Relaxed structures: Pnnm PtO2(110) on F-43m ThNiSn(100)

2 cells of PtO2(110) on 2 of ThNiSn(100), with [1-10] along [001]; the film is strained by +3.7% and +2.5% in the plane and −1.5% along its normal. The learned potential PET-MAD placed the film on the substrate, for up to three pairs of terminations. DFT then relaxed up to 6 Å on each side of the interface, with the rest of the substrate held and the rest of the film rigid, and the same atoms of each slab alone.

The interface (14 Ni, 56 O, 28 Pt, 14 Sn and 14 Th atoms), relaxed in r2SCAN+rVV10:
126
Lattice="4.6261 4.6261 0 -4.6261 4.6261 0 0 0 57.6" pbc="T T F"
Ni -2.309 4.624 6.652
Sn 2.315 2.324 7.714
Sn 2.314 6.935 7.719
Th 0.04 4.629 7.797
Th 4.588 4.63 7.796
Ni 0.001 2.319 9.388
Ni 0.001 6.944 9.39
Sn 0.005 4.624 11.036
Sn 4.622 4.625 11.035
Th -2.313 6.938 11.014
Th 2.312 6.938 11.014
Ni -2.313 4.626 12.647
Ni 2.313 4.626 12.647
Th 0 0 14.282
Sn -2.313 2.313 14.282
Sn 2.313 2.313 14.282
Th 0 4.626 14.282
Ni 0 2.313 15.918
Ni 0 6.939 15.918
Sn 0 0 17.553
Th -2.313 2.313 17.553
Th 2.313 2.313 17.553
Sn 0 4.626 17.553
Ni -2.313 4.626 19.189
Ni 2.313 4.626 19.189
Th 0 0 20.825
Sn -2.313 2.313 20.825
Sn 2.313 2.313 20.825
Th 0 4.626 20.825
Ni 0 2.313 22.46
Ni 0 6.939 22.46
Th 2.247 6.912 24.021
Th -2.269 6.978 23.965
Sn 0.011 0.042 24.328
Sn -0.023 4.593 24.296
Ni -2.292 4.559 25.739
Ni 2.268 4.696 25.828
Sn 1.864 2.197 26.946
Sn -1.897 2.387 27.105
O -0.755 6.935 27.917
Th -0.062 4.877 28.108
Th 4.095 4.395 28.491
Ni 0.155 2.286 28.681
O 1.694 4.843 29.57
O -1.071 4.526 30.338
O 1.165 2.141 30.355
Pt -3.118 4.728 30.643
Pt -0.864 2.447 30.815
O 4.084 4.974 30.812
Pt 2.645 3.499 30.851
Pt 0.347 6.014 30.881
O 1.773 7.407 31.064
O -1.089 6.799 31.998
O 1.133 4.498 32.096
O -0.774 2.604 32.903
O -3.099 4.904 32.898
O 3.39 4.444 33.741
O 1.073 6.756 33.774
Pt 1.349 4.723 34.018
Pt -0.948 7.04 34.025
Pt 0.208 1.258 34.057
Pt -2.117 3.583 34.057
O 1.646 2.7 34.287
O -0.672 5.014 34.296
O -1.186 2.19 35.21
O -3.499 4.503 35.21
O 1.538 4.922 36.005
O -0.775 7.235 36.005
O 1.045 2.103 36.933
O -1.269 4.416 36.933
Pt -0.987 2.393 37.178
Pt 2.483 3.549 37.178
Pt -3.3 4.707 37.178
Pt 0.17 5.862 37.178
O 3.921 4.996 37.434
O 1.608 7.309 37.434
O 1.115 4.491 38.354
O -1.198 6.804 38.354
O -0.787 2.597 39.149
O -3.1 4.91 39.149
O 3.345 4.404 40.077
O 1.032 6.717 40.077
Pt 0.158 1.224 40.322
Pt -2.155 3.537 40.322
Pt 1.314 4.694 40.322
Pt -0.999 7.008 40.322
O 1.596 2.671 40.577
O -0.717 4.984 40.577
O -1.21 2.166 41.498
O -3.523 4.479 41.498
O 1.514 4.898 42.292
O -0.799 7.211 42.292
O 1.02 2.079 43.221
O -1.293 4.392 43.221
Pt -1.011 2.369 43.466
Pt 2.459 3.525 43.466
Pt -3.324 4.683 43.466
Pt 0.146 5.838 43.466
O 3.897 4.972 43.721
O 1.584 7.285 43.721
O 1.091 4.467 44.642
O -1.222 6.78 44.642
O -0.811 2.573 45.436
O -3.124 4.886 45.436
O 3.33 4.4 46.392
O 1.018 6.713 46.392
Pt 0.149 1.22 46.609
Pt -2.164 3.533 46.609
Pt 1.301 4.684 46.608
Pt -1.012 6.997 46.608
O 1.585 2.655 46.837
O -0.729 4.968 46.837
O -1.19 2.195 47.798
O -3.503 4.508 47.798
O 1.475 4.863 48.554
O -0.838 7.176 48.554
Pt -0.925 2.466 49.761
Pt 2.551 3.627 49.77
Pt -3.238 4.779 49.761
Pt 0.238 5.94 49.77
O 1.105 2.182 49.858
O -1.208 4.495 49.858
O 3.991 5.067 49.99
O 1.678 7.38 49.99
O 1.356 4.743 50.932
O -0.957 7.056 50.932

The strained slab of Pnnm PtO2(110) alone (56 O and 28 Pt atoms), relaxed in r2SCAN+rVV10:
84
Lattice="4.6261 4.6261 0 -4.6261 4.6261 0 0 0 34.56" pbc="T T F"
O 1.305 4.701 6.657
O -1.008 7.015 6.657
O 0.986 2.069 7.594
O -1.327 4.382 7.593
O 3.877 4.96 7.7
O 1.564 7.273 7.7
Pt 2.431 3.514 7.826
Pt 0.118 5.827 7.825
Pt -1.038 2.359 7.878
Pt -3.35 4.672 7.878
O 1.202 4.598 9.023
O -1.111 6.91 9.023
O -0.768 2.626 9.828
O -3.08 4.939 9.828
O 3.402 4.484 10.724
O 1.089 6.798 10.723
Pt 0.213 1.293 11.012
Pt -2.101 3.606 11.012
Pt 1.367 4.764 10.988
Pt -0.946 7.077 10.988
O 1.655 2.738 11.236
O -0.659 5.05 11.236
O -1.143 2.249 12.167
O -3.457 4.562 12.167
O 1.58 4.981 12.961
O -0.733 7.294 12.961
O 1.087 2.162 13.889
O -1.226 4.475 13.889
Pt -0.944 2.452 14.135
Pt 2.525 3.608 14.135
Pt -3.257 4.765 14.135
Pt 0.212 5.921 14.135
O 3.963 5.055 14.39
O 1.65 7.368 14.39
O 1.158 4.55 15.31
O -1.156 6.863 15.31
O -0.745 2.656 16.105
O -3.058 4.969 16.105
O 3.388 4.463 17.033
O 1.075 6.776 17.033
Pt 0.2 1.283 17.278
Pt -2.113 3.596 17.278
Pt 1.357 4.753 17.279
Pt -0.956 7.066 17.279
O 1.639 2.73 17.534
O -0.675 5.043 17.534
O -1.167 2.225 18.454
O -3.481 4.538 18.454
O 1.556 4.957 19.249
O -0.757 7.27 19.249
O 1.063 2.138 20.177
O -1.25 4.451 20.177
Pt -0.968 2.428 20.422
Pt 2.501 3.584 20.422
Pt -3.281 4.741 20.422
Pt 0.188 5.897 20.422
O 3.94 5.031 20.678
O 1.626 7.344 20.678
O 1.134 4.526 21.598
O -1.18 6.839 21.598
O -0.769 2.632 22.393
O -3.082 4.945 22.393
O 3.373 4.459 23.349
O 1.06 6.772 23.349
Pt 0.191 1.278 23.566
Pt -2.122 3.591 23.566
Pt 1.344 4.743 23.564
Pt -0.969 7.056 23.564
O 1.627 2.714 23.794
O -0.686 5.027 23.794
O -1.147 2.254 24.755
O -3.46 4.567 24.755
O 1.517 4.922 25.511
O -0.796 7.235 25.511
Pt -0.882 2.525 26.718
Pt 2.593 3.685 26.727
Pt -3.195 4.838 26.718
Pt 0.28 5.998 26.727
O 1.148 2.241 26.815
O -1.165 4.553 26.815
O 4.034 5.125 26.947
O 1.72 7.439 26.947
O 1.398 4.801 27.888
O -0.915 7.115 27.888
